Relaxed crystal structures

Zr3TiFe8 (R3m), relaxed in r2SCAN:
{"group": "R3m", "cell": {"a": 4.975, "c": 24.377}, "sites": [["Zr", "3a", 0, 0, 0], ["Zr", "3a", 0, 0, 0.1263], ["Zr", "3a", 0, 0, 0.5036], ["Ti", "3a", 0, 0, 0.6271], ["Fe", "3a", 0, 0, 0.3139], ["Fe", "3a", 0, 0, 0.8142], ["Fe", "9b", 0.167, 0.833, 0.3966], ["Fe", "9b", 0.1668, 0.8332, 0.8983]]}

Fe2Cd (Fd-3m), relaxed in r2SCAN:
{"group": "Fd-3m", "origin": 2, "cell": {"a": 7.077}, "sites": [["Cd", "8a", 0.125, 0.125, 0.125], ["Fe", "16d", 0.5, 0.5, 0.5]]}

Fe3Cd2 (R-3m), relaxed in r2SCAN:
{"group": "R-3m", "cell": {"a": 5.268, "c": 19.872}, "sites": [["Fe", "18h", 0.1711, 0.8289, 0.4551], ["Cd", "6c", 0, 0, 0.0807], ["Cd", "6c", 0, 0, 0.334]]}

Fe6Zn (R-3m), relaxed in r2SCAN:
{"group": "R-3m", "cell": {"a": 4.067, "c": 17.442}, "sites": [["Fe", "6c", 0, 0, 0.1433], ["Fe", "6c", 0, 0, 0.2832], ["Fe", "6c", 0, 0, 0.4279], ["Zn", "3a", 0, 0, 0]]}
